Relaxed point defects in CdZn4Te5 (I-4)

Each is one defect in a periodic cell, named by the atoms that it adds and removes. Nearby atoms may have rearranged, and its site needn't be the most stable one. Unless it was free, the lattice is the bulk crystal's, which may come from another functional.

One Te vacancy (Cd5Te24Zn20, charge +2), relaxed in r2SCAN:
49
Lattice="0 9.7955 0 -9.7955 0 0 -4.8978 4.8978 15.5185" pbc="T T T"
Zn -3.86 1.921 0.01
Zn -7.858 3.922 0.018
Te -5.918 2.825 1.419
Te -9.818 4.87 1.516
Te -3.873 6.929 1.48
Te -2.027 1.023 1.694
Zn -0.987 2.993 3.121
Cd -4.893 4.858 3.102
Zn -2.984 8.81 3.09
Zn -6.6 1.43 3.464
Zn -9.078 6.363 3.48
Te -8.806 2.059 4.611
Te -10.879 7.781 4.612
Te -4.877 9.765 4.68
Te -2.859 3.859 4.764
Te -6.907 5.924 4.771
Zn -7.874 3.931 6.27
Zn -11.75 5.863 6.257
Zn -5.902 7.887 6.27
Cd -9.771 9.786 6.284
Zn -3.905 11.717 6.251
Te -5.929 2.845 7.668
Te -3.882 6.949 7.671
Te -9.806 4.903 7.772
Te -7.749 8.757 7.891
Te -11.835 10.826 7.868
Zn -10.76 2.965 9.311
Cd -4.896 4.897 9.294
Zn -8.819 6.809 9.32
Zn -2.975 8.817 9.303
Zn -6.812 10.779 9.312
Te -10.83 7.75 10.748
Te -4.887 9.809 10.843
Te -8.76 11.831 10.76
Te -12.645 3.867 10.935
Te -6.917 5.943 10.944
Zn -7.835 3.918 12.337
Zn -11.714 5.862 12.343
Zn -3.899 11.732 12.35
Zn -5.867 7.902 12.368
Cd -9.784 9.772 12.375
Te -13.61 6.994 13.828
Te -5.934 12.583 13.839
Te -9.744 4.963 13.902
Te -11.864 10.814 14.043
Te -7.741 8.751 14.051
Cd -5.307 5.113 15.135
Zn -10.319 12.567 15.083
Zn -6.858 10.756 15.512

One Te vacancy (Cd5Te24Zn20, charge +1, atomic moments summing to 0.4 μB), relaxed in r2SCAN:
49
Lattice="0 9.7955 0 -9.7955 0 0 -4.8978 4.8978 15.5185" pbc="T T T"
Zn -3.849 1.913 0.008
Zn -7.866 3.921 0.009
Zn -1.963 5.863 0.006
Te -5.928 2.816 1.398
Te -9.807 4.872 1.523
Te -3.875 6.912 1.494
Te -2.038 1.021 1.711
Zn -0.991 2.99 3.127
Cd -4.908 4.829 3.099
Zn -2.996 8.794 3.104
Zn -9.078 6.331 3.51
Zn -6.545 1.56 3.55
Te -8.813 2.064 4.613
Te -10.857 7.786 4.605
Te -4.882 9.768 4.682
Te -2.854 3.874 4.764
Te -6.9 5.917 4.774
Zn -11.74 5.876 6.246
Zn -3.893 11.719 6.23
Zn -7.872 3.927 6.259
Zn -5.893 7.885 6.263
Cd -9.78 9.793 6.28
Te -5.923 2.838 7.659
Te -3.876 6.949 7.676
Te -9.799 4.907 7.775
Te -7.747 8.757 7.887
Te -11.842 10.834 7.882
Zn -10.763 2.975 9.313
Cd -4.903 4.893 9.292
Zn -8.81 6.81 9.321
Zn -2.984 8.819 9.308
Zn -6.813 10.779 9.311
Te -10.821 7.759 10.739
Te -4.899 9.796 10.843
Te -8.767 11.83 10.757
Te -12.647 3.867 10.936
Te -6.919 5.934 10.95
Zn -11.701 5.864 12.341
Zn -7.844 3.91 12.358
Zn -5.86 7.882 12.388
Cd -9.791 9.781 12.396
Zn -3.914 11.723 12.353
Te -13.596 6.984 13.819
Te -5.934 12.579 13.842
Te -9.755 4.953 13.908
Te -11.88 10.81 14.032
Te -7.736 8.753 14.052
Zn -10.217 12.489 15.006
Cd -5.44 5.183 15.052

One Te vacancy (Cd5Te24Zn20, charge -3, atomic moments summing to 0.5 μB), loosely relaxed in r2SCAN:
49
Lattice="0 9.7955 0 -9.7955 0 0 -4.8978 4.8978 15.5185" pbc="T T T"
Zn -3.888 1.932 0.029
Zn -5.811 8.152 0.347
Cd -9.08 9.281 1.072
Te -5.966 2.772 1.443
Te -3.758 6.854 1.478
Te -1.997 0.951 1.6
Te -9.785 4.832 1.569
Zn -6.489 9.89 1.895
Zn -8.885 7.183 2.712
Zn -1.023 2.889 3.105
Cd -4.989 4.867 3.071
Zn -2.991 8.828 3.13
Te -8.734 2.028 4.46
Te -5.066 9.789 4.487
Te -7.078 6.022 4.605
Te -10.854 7.753 4.604
Te -2.92 3.872 4.748
Zn -7.968 3.954 6.051
Zn -5.922 7.874 6.093
Cd -9.821 9.893 6.131
Zn -4.042 11.677 6.098
Zn -1.991 5.903 6.204
Te -6.004 2.877 7.619
Te -3.935 6.986 7.674
Te -9.826 4.937 7.759
Te -7.783 8.785 7.835
Te -11.904 10.869 7.821
Zn -10.801 3.006 9.313
Cd -4.923 4.888 9.284
Zn -8.856 6.871 9.336
Zn -3.003 8.871 9.317
Zn -6.823 10.778 9.311
Te -10.863 7.827 10.821
Te -8.767 11.869 10.792
Te -6.934 5.963 10.948
Te -4.895 9.844 10.922
Te -12.668 3.902 10.976
Zn -11.769 5.94 12.497
Zn -5.769 7.841 12.489
Cd -9.855 9.901 12.546
Zn -13.742 11.785 12.546
Zn -7.761 13.725 12.475
Te -9.741 4.921 13.91
Te -13.724 6.78 14.032
Te -7.734 8.776 14.038
Te -5.834 12.803 14.045
Te -11.84 10.991 14.249
Zn -12.78 8.784 15.48
Zn -6.712 10.759 15.488

One interstitial Te atom (Cd5Te26Zn20, charge -2), loosely relaxed in r2SCAN:
51
Lattice="0 9.7955 0 -9.7955 0 0 -4.8978 4.8978 15.5185" pbc="T T T"
Zn -5.846 7.844 0.047
Zn -3.915 1.913 0.053
Zn -1.932 5.867 0.054
Te -1.957 0.815 1.444
Te -9.629 4.956 1.39
Te -5.872 2.899 1.512
Te -3.896 6.859 1.53
Te -7.715 8.743 1.673
Zn -10.153 2.659 2.58
Zn -2.994 8.806 3.099
Zn -6.648 10.713 3.101
Zn -8.924 6.857 3.153
Cd -4.706 4.79 3.387
Te -2.205 3.42 4.034
Te -8.555 1.946 4.54
Te -10.94 7.707 4.585
Te -4.816 9.825 4.711
Te -7.103 6.02 4.773
Zn -11.599 5.39 5.747
Zn -3.78 2.164 6.007
Cd -9.9 9.825 6.172
Zn -7.852 3.919 6.312
Te -4.222 4.695 6.277
Zn -5.915 7.926 6.345
Te -9.887 4.917 7.719
Te -11.875 10.992 7.831
Te -6.243 2.613 7.939
Te -7.943 8.758 7.892
Te -3.977 7.403 8.02
Cd -5.06 4.976 9.165
Zn -10.868 3.082 9.309
Zn -8.994 6.84 9.298
Zn -3.13 9.239 9.49
Zn -7.185 10.678 9.512
Te -10.956 7.838 10.776
Te -12.801 3.949 10.916
Te -8.994 11.91 10.924
Te -7.074 5.975 10.967
Te -5.102 9.928 11.038
Zn -11.778 5.896 12.368
Zn -5.926 7.857 12.441
Zn -3.989 11.828 12.444
Zn -7.949 3.994 12.455
Cd -9.809 9.733 12.465
Te -13.661 6.975 13.875
Te -6.016 12.658 13.884
Te -9.881 4.937 14.005
Te -11.836 10.901 14.007
Te -7.768 8.755 14.122
Zn -12.616 8.859 15.441
Cd -14.542 14.598 15.416

One interstitial Te atom (Cd5Te26Zn20, charge -1, atomic moments summing to 0.6 μB), loosely relaxed in r2SCAN:
51
Lattice="0 9.7955 0 -9.7955 0 0 -4.8978 4.8978 15.5185" pbc="T T T"
Zn -5.861 7.844 0.001
Te -5.917 2.846 1.444
Te -9.704 4.916 1.423
Te -3.871 6.909 1.445
Te -2.01 0.868 1.489
Te -7.713 8.729 1.644
Zn -10.484 2.77 2.704
Cd -4.809 4.853 3.149
Zn -8.791 6.782 3.097
Zn -3.023 8.793 3.096
Zn -6.708 10.712 3.087
Te -2.531 3.608 4.264
Te -8.686 2.003 4.455
Te -10.835 7.733 4.49
Te -6.929 5.93 4.732
Te -4.822 9.879 4.694
Zn -11.428 5.597 5.867
Cd -9.999 9.905 6.087
Zn -7.818 3.858 6.188
Zn -6.044 8.054 6.172
Zn -3.933 2.333 6.268
Te -3.898 5.1 6.863
Te -9.723 4.84 7.713
Te -6.178 2.549 7.754
Te -8.096 8.784 7.779
Te -11.9 10.989 7.821
Te -4.662 7.594 8.338
Zn -10.773 3.016 9.309
Zn -8.859 6.784 9.264
Cd -5.064 4.647 9.411
Zn -12.704 9.085 9.4
Zn -7.019 10.555 9.404
Te -10.856 7.748 10.734
Te -8.835 11.844 10.828
Te -12.664 3.862 10.984
Te -7.041 5.908 11.007
Te -4.956 9.905 10.998
Zn -11.759 5.892 12.385
Zn -5.884 7.865 12.407
Cd -9.8 9.75 12.403
Zn -7.953 3.935 12.457
Zn -3.953 11.787 12.495
Te -13.667 6.941 13.859
Te -5.992 12.66 13.882
Te -9.869 4.908 13.98
Te -11.815 10.838 14.026
Te -7.762 8.74 14.063
Zn -12.689 8.818 15.444
Zn -8.822 6.804 15.513
Zn -6.826 10.752 15.507
Cd -14.592 14.623 15.456

Cd in place of one Te atom (Cd6Te24Zn20, charge -2), relaxed in r2SCAN:
50
Lattice="0 9.7955 0 -9.7955 0 0 -4.8978 4.8978 15.5185" pbc="T T T"
Zn -3.884 1.964 0.014
Zn -1.872 6.067 0.022
Zn -7.612 4.752 0.832
Te -4.068 6.94 1.388
Te -5.912 2.821 1.513
Te -7.831 8.879 1.61
Te -2.102 0.975 1.71
Cd -10.206 4.937 1.668
Zn -8.111 6.426 2.564
Zn -2.968 8.665 3.049
Zn -10.599 2.944 3.105
Cd -4.78 4.83 3.149
Zn -6.788 10.74 3.164
Te -10.736 7.499 4.319
Te -8.732 1.878 4.683
Te -4.866 9.712 4.677
Te -2.825 3.728 4.826
Te -6.853 5.853 4.833
Zn -1.932 5.846 6.112
Cd -9.878 9.526 6.083
Zn -7.895 3.841 6.222
Zn -5.876 7.842 6.254
Zn -3.98 11.667 6.251
Te -5.965 2.82 7.734
Te -3.833 6.932 7.667
Te -9.824 4.884 7.752
Te -11.825 10.768 7.819
Te -7.799 8.73 7.859
Zn -10.82 2.958 9.291
Cd -4.917 4.912 9.315
Zn -8.872 6.814 9.317
Zn -3.017 8.837 9.318
Zn -6.904 10.747 9.34
Te -10.897 7.747 10.77
Te -8.842 11.838 10.784
Te -6.958 6.007 10.932
Te -4.954 9.801 10.869
Te -12.678 3.894 10.972
Zn -7.953 4.017 12.33
Zn -4.028 11.772 12.414
Zn -11.887 5.976 12.501
Zn -5.889 7.891 12.523
Cd -9.884 9.781 12.458
Te -6.038 12.797 13.769
Te -9.839 5.003 13.924
Te -13.669 7.164 14.031
Te -11.922 10.912 14.047
Te -7.81 8.847 14.069
Cd -4.997 5.028 15.446
Zn -10.881 12.917 15.457

Cd in place of one Te atom (Cd6Te24Zn20, charge -4), relaxed in r2SCAN:
50
Lattice="0 9.7955 0 -9.7955 0 0 -4.8978 4.8978 15.5185" pbc="T T T"
Zn -1.833 5.883 0.002
Zn -3.894 1.888 0.09
Cd -8.819 9.336 0.708
Te -3.817 6.991 1.336
Te -5.905 2.936 1.467
Te -9.785 4.778 1.541
Te -1.96 0.948 1.586
Zn -9.225 7.291 2.428
Cd -6.801 8.274 2.505
Zn -7.489 0.998 2.563
Cd -4.919 5.06 3.048
Zn -1.081 2.907 3.087
Zn -3.038 8.862 3.091
Te -8.823 2.165 4.639
Te -10.901 7.727 4.573
Te -4.94 9.883 4.67
Te -2.923 3.883 4.757
Te -7.008 5.96 4.755
Zn -5.826 7.871 6.125
Cd -9.776 9.779 6.101
Zn -11.739 5.867 6.204
Zn -3.857 11.663 6.234
Zn -7.772 3.972 6.257
Te -5.88 2.816 7.735
Te -3.869 6.943 7.701
Te -9.799 4.896 7.793
Te -7.751 8.738 7.825
Te -11.747 10.82 7.897
Zn -8.804 6.814 9.318
Zn -2.955 8.825 9.317
Zn -6.807 10.715 9.311
Zn -10.722 2.97 9.372
Cd -4.864 4.893 9.351
Te -10.828 7.723 10.767
Te -8.712 11.814 10.801
Te -4.897 9.757 10.87
Te -12.619 3.844 10.993
Te -6.914 5.941 10.965
Cd -9.762 9.749 12.445
Zn -11.707 5.888 12.501
Zn -5.765 7.821 12.516
Zn -3.974 11.693 12.467
Zn -7.762 13.686 12.472
Te -9.72 4.898 13.928
Te -13.695 6.742 13.989
Te -11.843 10.759 13.992
Te -5.839 12.74 13.951
Te -7.718 8.733 14.068
Zn -12.763 8.741 15.448
Zn -11.355 13.064 15.443

Cd in place of one Te atom (Cd6Te24Zn20, charge -3, atomic moments summing to 0.5 μB), relaxed in r2SCAN:
50
Lattice="0 9.7955 0 -9.7955 0 0 -4.8978 4.8978 15.5185" pbc="T T T"
Zn -3.903 1.901 0.029
Zn -5.812 7.819 0.116
Cd -9.273 9.6 0.927
Te -5.869 2.961 1.447
Te -3.603 6.901 1.415
Te -9.745 4.722 1.522
Te -2.075 1.015 1.696
Cd -7.077 8.296 2.232
Zn -9.491 7.275 2.308
Zn -7.444 1.071 2.524
Cd -4.915 5.055 3.097
Zn -1.082 2.96 3.161
Zn -3.053 8.858 3.193
Te -8.81 2.162 4.62
Te -7.037 6.07 4.646
Te -10.901 7.735 4.619
Te -5.044 9.86 4.613
Te -2.936 3.888 4.805
Zn -5.856 7.872 6.142
Cd -9.747 9.797 6.137
Zn -7.782 4.05 6.158
Zn -3.921 11.632 6.202
Zn -11.747 5.867 6.253
Te -5.919 2.843 7.68
Te -3.886 6.958 7.705
Te -9.769 4.906 7.777
Te -7.745 8.746 7.865
Te -11.781 10.811 7.865
Zn -10.711 2.961 9.319
Cd -4.876 4.877 9.323
Zn -8.805 6.812 9.339
Zn -2.948 8.825 9.33
Zn -6.778 10.745 9.314
Te -10.834 7.7 10.797
Te -8.709 11.824 10.791
Te -4.872 9.768 10.897
Te -12.606 3.843 10.952
Te -6.909 5.913 10.972
Cd -9.761 9.756 12.414
Zn -11.716 5.832 12.511
Zn -5.737 7.785 12.486
Zn -13.722 11.729 12.456
Zn -7.751 13.673 12.482
Te -9.728 4.842 13.977
Te -13.679 6.719 14.019
Te -7.703 8.714 14.025
Te -11.794 10.801 14.017
Te -5.797 12.743 13.969
Zn -12.708 8.747 15.413
Zn -6.632 10.703 15.441

Zn in place of one Te atom (Cd5Te24Zn21, charge -4), loosely relaxed in r2SCAN:
50
Lattice="0 9.7955 0 -9.7955 0 0 -4.8978 4.8978 15.5185" pbc="T T T"
Zn -3.907 1.899 0.065
Zn -6.352 8.112 0.056
Cd -8.839 9.332 0.737
Te -3.846 6.992 1.315
Te -5.928 2.925 1.447
Te -9.792 4.815 1.516
Te -1.958 0.957 1.554
Zn -6.957 8.37 2.355
Zn -9.046 7.216 2.573
Zn -7.329 0.911 2.675
Zn -1.087 2.932 3.043
Cd -4.956 5.065 3.014
Zn -3.063 8.873 3.042
Te -10.918 7.747 4.528
Te -8.834 2.166 4.592
Te -4.97 9.895 4.616
Te -2.941 3.893 4.721
Te -7.05 5.996 4.69
Zn -5.867 7.895 6.079
Cd -9.799 9.796 6.078
Zn -7.79 4 6.2
Zn -1.958 5.883 6.158
Zn -3.882 11.663 6.193
Te -5.904 2.836 7.694
Te -3.897 6.957 7.655
Te -9.817 4.912 7.757
Te -7.772 8.756 7.811
Te -11.778 10.832 7.872
Zn -10.752 2.99 9.336
Cd -4.894 4.912 9.316
Zn -8.833 6.827 9.302
Zn -2.99 8.834 9.293
Zn -6.825 10.746 9.293
Te -10.856 7.743 10.75
Te -8.74 11.836 10.778
Te -6.947 5.94 10.947
Te -4.918 9.775 10.855
Te -12.646 3.865 10.963
Cd -9.792 9.776 12.43
Zn -11.737 5.904 12.484
Zn -5.789 7.826 12.486
Zn -3.987 11.712 12.451
Zn -7.802 13.697 12.475
Te -9.766 4.904 13.931
Te -5.855 12.754 13.939
Te -13.722 6.755 13.975
Te -7.735 8.752 14.042
Te -11.858 10.8 13.998
Zn -12.779 8.755 15.425
Zn -6.754 10.8 15.508

Zn in place of one Te atom (Cd5Te24Zn21, charge -3, atomic moments summing to 0.5 μB), loosely relaxed in r2SCAN:
50
Lattice="0 9.7955 0 -9.7955 0 0 -4.8978 4.8978 15.5185" pbc="T T T"
Zn -5.841 7.859 0.13
Cd -9.338 9.568 0.995
Te -5.9 2.957 1.423
Te -3.661 6.912 1.399
Te -9.769 4.774 1.507
Te -2.101 1.029 1.671
Zn -7.181 8.458 1.938
Zn -9.105 7.169 2.546
Zn -7.288 0.967 2.598
Zn -1.078 2.979 3.119
Cd -4.95 5.045 3.063
Zn -3.072 8.856 3.148
Te -8.805 2.148 4.565
Te -7.076 6.05 4.624
Te -10.894 7.752 4.563
Te -5.064 9.873 4.565
Te -2.947 3.902 4.767
Zn -7.819 4.037 6.14
Zn -5.909 7.898 6.088
Cd -9.785 9.817 6.111
Zn -1.968 5.899 6.205
Zn -3.949 11.645 6.156
Te -5.938 2.849 7.654
Te -3.922 6.976 7.653
Te -9.806 4.917 7.752
Te -7.772 8.763 7.838
Te -11.82 10.828 7.843
Zn -10.745 2.976 9.309
Cd -4.895 4.897 9.29
Zn -8.834 6.826 9.316
Zn -2.986 8.83 9.304
Zn -6.808 10.759 9.303
Te -10.865 7.716 10.774
Te -8.733 11.843 10.781
Te -12.638 3.861 10.939
Te -6.929 5.93 10.945
Te -4.894 9.787 10.885
Cd -9.79 9.77 12.4
Zn -11.744 5.853 12.498
Zn -5.76 7.802 12.475
Zn -3.939 11.743 12.461
Zn -7.759 13.688 12.476
Te -9.746 4.852 13.949
Te -13.706 6.735 14.009
Te -7.724 8.737 14.014
Te -11.807 10.82 14.016
Te -5.809 12.763 13.976
Zn -12.742 8.764 15.402
Zn -6.669 10.736 15.437
Zn -8.832 6.813 15.514

One interstitial Zn atom (Cd10Te50Zn41, charge +2), relaxed in r2SCAN:
101
Lattice="-9.7955 9.7955 6.2074 4.8978 14.6933 3.1037 -9.7955 0 -12.4148" pbc="T T T"
Zn -10.643 2.907 -9.461
Zn -8.8 6.823 -9.315
Zn -6.844 10.762 -9.319
Te -10.819 7.758 -7.873
Te -8.766 11.833 -7.861
Te -8.774 2.048 -7.844
Te -6.945 5.934 -7.661
Te -4.927 9.805 -7.746
Te -6.958 15.707 -7.676
Zn -7.858 3.93 -6.213
Zn -11.601 5.895 -6.217
Zn -5.887 7.865 -6.203
Zn -15.688 7.982 -6.198
Cd -9.776 9.789 -6.206
Zn -13.721 11.734 -6.199
Zn -3.943 11.722 -6.206
Zn -7.868 13.691 -6.215
Zn -11.731 15.649 -6.205
Te -13.664 16.722 -4.758
Te -5.937 2.854 -4.747
Te -13.642 6.925 -4.746
Te -3.869 6.956 -4.746
Te -5.937 12.644 -4.749
Te -15.726 12.655 -4.747
Te -9.807 14.66 -4.667
Te -9.772 4.883 -4.64
Te -7.744 8.761 -4.556
Te -11.84 10.82 -4.567
Te -7.773 18.541 -4.561
Te -11.826 20.631 -4.562
Te -2.086 10.855 -4.531
Cd -4.899 4.889 -3.101
Zn -8.806 6.835 -3.107
Zn -2.981 8.82 -3.086
Zn -16.618 10.791 -3.111
Zn -6.821 10.772 -3.102
Zn -10.76 12.754 -3.084
Zn -0.978 12.778 -3.069
Cd -14.712 14.697 -3.095
Cd -4.903 14.68 -3.108
Zn -8.805 16.499 -3.088
Zn -12.891 18.595 -3.108
Zn -9.79 19.592 -3.105
Zn -12.705 8.959 -2.953
Te -10.818 7.736 -1.633
Te -1.036 7.753 -1.649
Te -4.902 9.797 -1.554
Te -8.757 11.828 -1.645
Te -10.841 17.567 -1.644
Te -2.856 3.855 -1.466
Te -6.942 5.931 -1.465
Te -14.718 9.813 -1.529
Te -12.65 13.66 -1.468
Te -2.864 13.662 -1.454
Te -6.932 15.715 -1.441
Te -12.662 23.462 -1.442
Zn -1.924 5.864 -0.037
Zn -5.88 7.875 -0.025
Cd -9.801 9.812 0.008
Cd -0.008 9.797 -0.001
Zn -13.716 11.733 0.036
Zn -3.929 11.719 -0.004
Zn -7.868 13.695 -0.003
Zn 1.916 13.722 -0.006
Zn -1.922 15.663 -0.001
Zn -5.854 17.653 0.005
Zn -11.782 15.531 0.141
Cd -9.796 19.596 0.172
Te -3.841 6.977 1.421
Te 0.004 4.917 1.53
Te -5.929 12.648 1.456
Te -0.001 14.681 1.547
Te -3.857 16.728 1.456
Te -7.731 8.776 1.642
Te 2.038 8.759 1.643
Te -2.049 10.834 1.639
Te -9.771 14.677 1.571
Te -11.832 10.825 1.651
Te -7.715 18.522 1.678
Cd -4.9 4.897 2.931
Zn -2.961 8.834 3.091
Zn -6.815 10.795 3.108
Zn -10.77 12.753 3.119
Zn -0.975 12.767 3.099
Cd -4.894 14.688 3.104
Zn -8.824 16.6 3.143
Zn 0.977 16.605 3.076
Zn -2.976 18.617 3.075
Zn -6.836 20.568 3.115
Te -1.054 17.497 4.532
Te -4.879 9.811 4.644
Te -8.755 11.84 4.564
Te -4.9 19.563 4.645
Te -8.759 21.634 4.567
Te -2.85 13.649 4.751
Te -6.93 15.722 4.756
Zn -4.054 21.588 6.066
Cd -9.784 9.802 6.193
Zn -7.858 13.714 6.195
Zn -5.887 17.661 6.22
Te -5.93 22.439 7.675

Te in place of one Cd atom (Cd9Te51Zn40, charge +2), relaxed in r2SCAN:
100
Lattice="-9.7955 9.7955 6.2074 4.8978 14.6933 3.1037 -9.7955 0 -12.4148" pbc="T T T"
Te -9.793 0.009 -12.409
Zn -8.81 6.836 -9.276
Zn -10.72 3.059 -9.237
Zn -6.852 10.703 -9.241
Te -8.774 11.828 -7.85
Te -8.753 2.042 -7.832
Te -10.83 7.75 -7.847
Te -14.67 9.797 -7.76
Te -4.887 9.77 -7.756
Te -6.939 5.93 -7.655
Te -7.054 15.787 -7.564
Zn -15.595 7.837 -6.272
Zn -7.87 3.936 -6.192
Zn -11.697 5.873 -6.204
Zn -5.876 7.86 -6.185
Cd -9.801 9.781 -6.189
Zn -13.693 11.728 -6.205
Zn -7.9 13.625 -6.152
Zn -11.725 15.667 -6.199
Zn -3.965 11.641 -6.144
Te -15.706 12.664 -4.753
Te -13.657 16.735 -4.75
Te -5.932 2.85 -4.747
Te -13.653 6.934 -4.746
Te -3.857 6.942 -4.749
Te -5.928 12.645 -4.722
Te -9.791 14.698 -4.654
Te -9.795 4.891 -4.646
Te -7.75 8.758 -4.559
Te -11.837 10.833 -4.556
Te -2.026 10.83 -4.553
Te -11.827 20.604 -4.557
Te -7.758 18.551 -4.545
Cd -4.916 4.909 -3.115
Zn -8.821 6.825 -3.109
Zn -12.759 8.825 -3.115
Zn -2.979 8.813 -3.106
Zn -6.827 10.748 -3.091
Zn -16.574 10.865 -3.059
Zn -10.766 12.767 -3.095
Zn -0.986 12.785 -3.085
Cd -14.686 14.71 -3.084
Cd -4.898 14.696 -3.072
Zn -8.817 16.604 -3.079
Zn -12.756 18.589 -3.103
Te -10.834 7.746 -1.655
Te -1.032 7.757 -1.651
Te -8.755 11.841 -1.652
Te -14.688 9.786 -1.555
Te -4.893 9.792 -1.552
Te -10.825 17.536 -1.638
Te -2.864 3.881 -1.451
Te -6.944 5.939 -1.461
Te -12.643 13.658 -1.46
Te -2.858 13.655 -1.443
Te -6.94 15.725 -1.44
Te -12.526 23.394 -1.36
Zn 1.849 13.772 -0.058
Zn -1.924 5.901 -0.005
Zn -5.862 7.868 -0.011
Cd -9.8 9.796 -0.034
Cd -0.018 9.796 0.002
Zn -13.736 11.737 -0.013
Zn -3.923 11.709 0
Zn -7.869 13.709 -0.009
Zn -11.731 15.666 0.002
Zn -1.939 15.675 -0.006
Zn -5.867 17.665 0.01
Cd -9.786 19.577 0.004
Te -3.861 6.947 1.454
Te -5.929 12.662 1.463
Te -9.788 14.69 1.548
Te -3.858 16.744 1.463
Te -0.002 4.922 1.558
Te -7.754 8.761 1.625
Te 2.043 8.761 1.638
Te -11.844 10.832 1.619
Te -2.049 10.829 1.649
Te -0.019 14.683 1.555
Te -7.747 18.551 1.654
Zn -6.734 10.722 3.04
Zn -10.867 12.809 3.049
Zn 0.903 16.65 3.04
Cd -4.878 4.903 3.093
Zn -2.957 8.813 3.092
Zn -0.995 12.759 3.116
Cd -4.884 14.706 3.106
Zn -8.83 16.622 3.102
Zn -2.959 18.627 3.086
Zn -6.822 20.569 3.09
Te -8.709 11.945 4.465
Te -1.038 17.547 4.573
Te -8.759 21.629 4.562
Te -6.943 15.731 4.743
Te -4.898 19.584 4.65
Te -2.853 13.665 4.756
Zn -5.864 17.664 6.216
Zn -3.831 21.475 6.154
Zn -7.839 13.789 6.272
Te -5.988 22.328 7.572

Te in place of one Zn atom (Cd10Te51Zn39, charge +2), relaxed in r2SCAN:
100
Lattice="-9.7955 9.7955 6.2074 4.8978 14.6933 3.1037 -9.7955 0 -12.4148" pbc="T T T"
Te -10.007 5.039 -10.677
Zn -6.816 10.781 -9.289
Zn -10.817 2.906 -9.221
Zn -8.772 6.938 -9.195
Cd -4.953 14.588 -9.23
Te -8.758 11.851 -7.854
Te -8.756 2.047 -7.837
Te -10.841 7.775 -7.817
Te -14.68 9.773 -7.762
Te -4.9 9.79 -7.757
Te -6.957 15.74 -7.656
Te -6.937 5.932 -7.626
Zn -13.59 11.658 -6.285
Zn -7.87 3.915 -6.175
Zn -11.719 5.866 -6.194
Zn -15.667 7.858 -6.196
Zn -5.859 7.892 -6.179
Cd -9.754 9.818 -6.192
Zn -3.936 11.699 -6.189
Zn -7.877 13.718 -6.199
Zn -11.69 15.684 -6.208
Te -13.657 6.943 -4.752
Te -5.931 12.657 -4.753
Te -13.641 16.749 -4.762
Te -5.926 2.852 -4.742
Te -9.795 4.899 -4.655
Te -3.852 6.947 -4.743
Te -9.795 14.689 -4.655
Te -2.043 10.833 -4.56
Te -15.488 12.532 -4.586
Te -11.845 20.632 -4.56
Te -7.738 8.767 -4.547
Te -11.816 10.818 -4.542
Te -7.778 18.558 -4.536
Cd -4.903 4.912 -3.119
Zn -8.819 6.828 -3.113
Zn -12.773 8.805 -3.105
Zn -2.991 8.842 -3.117
Zn -6.812 10.785 -3.106
Zn -0.985 12.748 -3.075
Zn -10.756 12.778 -3.096
Cd -4.904 14.676 -3.088
Zn -8.839 16.603 -3.092
Zn -12.768 18.637 -3.098
Zn -16.648 10.674 -3.005
Cd -14.639 14.802 -3.018
Te -10.828 7.744 -1.654
Te -8.753 11.842 -1.652
Te -1.047 7.774 -1.646
Te -4.896 9.805 -1.556
Te -10.834 17.552 -1.65
Te -2.861 3.858 -1.455
Te -6.939 5.937 -1.472
Te -14.678 9.762 -1.523
Te -2.85 13.669 -1.451
Te -6.947 15.728 -1.462
Te -12.629 13.65 -1.44
Te -12.64 23.437 -1.442
Zn -2.024 5.922 -0.067
Zn -5.877 7.88 -0.034
Cd -9.801 9.799 -0.029
Cd -0.003 9.816 0.005
Zn -13.736 11.723 -0.001
Zn -3.899 11.719 -0.019
Zn -7.867 13.718 -0.027
Zn 1.902 13.719 -0.001
Zn -11.734 15.694 -0.018
Zn -1.911 15.668 0
Zn -5.871 17.663 -0.02
Cd -9.822 19.605 -0.015
Te -5.926 12.649 1.433
Te -3.847 16.765 1.434
Te -3.894 6.955 1.461
Te -9.802 14.685 1.527
Te -7.756 8.748 1.619
Te -11.855 10.813 1.628
Te -2.046 10.835 1.649
Te -0.001 14.69 1.555
Te -7.747 18.572 1.622
Te 2.041 8.778 1.654
Zn -6.711 10.714 3.009
Zn -10.871 12.807 3.028
Cd -4.788 14.656 3.012
Zn -8.946 16.68 2.994
Zn -2.954 8.823 3.084
Zn -0.963 12.765 3.099
Zn 0.959 16.61 3.102
Zn -2.952 18.631 3.088
Zn -6.826 20.577 3.1
Te -8.849 11.616 4.385
Te -6.872 15.925 4.576
Te -1.033 17.552 4.555
Te -4.885 19.606 4.642
Te -8.754 21.631 4.563
Te -2.834 13.669 4.755
Te -7.875 13.711 6.211
Cd -0.015 19.589 6.211
Zn -3.917 21.521 6.214
Zn -5.83 17.764 6.272
Te -5.948 22.426 7.647
